Relaxed structures from a DFT study of gaseous Sn(vinyl)2; name: divinyltin

They can include metastable forms and fragments. An ion may have rearranged or come apart. Learned potentials proposed many of the starting structures.

The neutral form of Sn(vinyl)2 (4 C, 6 H and 1 Sn atoms, singlet), relaxed in ωB97X-D3(BJ):
11
pbc="F F F"
Sn -1.105 0.109 -0.442
C -0.368 -2.836 -0.295
C 0.117 -1.62 -0.037
H 0.195 -3.751 -0.114
H -1.367 -2.976 -0.706
H 1.125 -1.552 0.373
C 0.015 2.871 0.155
C 0.332 1.576 0.215
H -0.953 3.204 -0.218
H 0.692 3.664 0.471
H 1.317 1.312 0.599

The cation of Sn(vinyl)2 (4 C, 6 H and 1 Sn atoms, charge +1, doublet), relaxed in ωB97X-D3(BJ):
11
pbc="F F F"
Sn -0.645 0.063 -0.253
C -0.477 -2.943 -0.335
C 0.2 -1.842 -0.012
H -0.032 -3.927 -0.207
H -1.486 -2.922 -0.735
H 1.211 -1.881 0.387
C -0.078 2.997 0.119
C 0.443 1.779 0.263
H -1.078 3.17 -0.267
H 0.493 3.882 0.388
H 1.448 1.623 0.651

The anion of Sn(vinyl)2 (4 C, 6 H and 1 Sn atoms, charge -1, doublet), relaxed in ωB97X-D3(BJ):
11
pbc="F F F"
Sn -0.948 0.673 0.78
C 0.844 2.596 -0.997
C 0.577 1.329 -0.652
H 1.618 2.87 -1.718
H 0.29 3.43 -0.566
H 1.192 0.565 -1.14
C -1.002 -2.479 1.138
C -0.428 -1.44 0.516
H -0.705 -3.517 0.97
H -1.81 -2.334 1.856
H 0.373 -1.692 -0.187
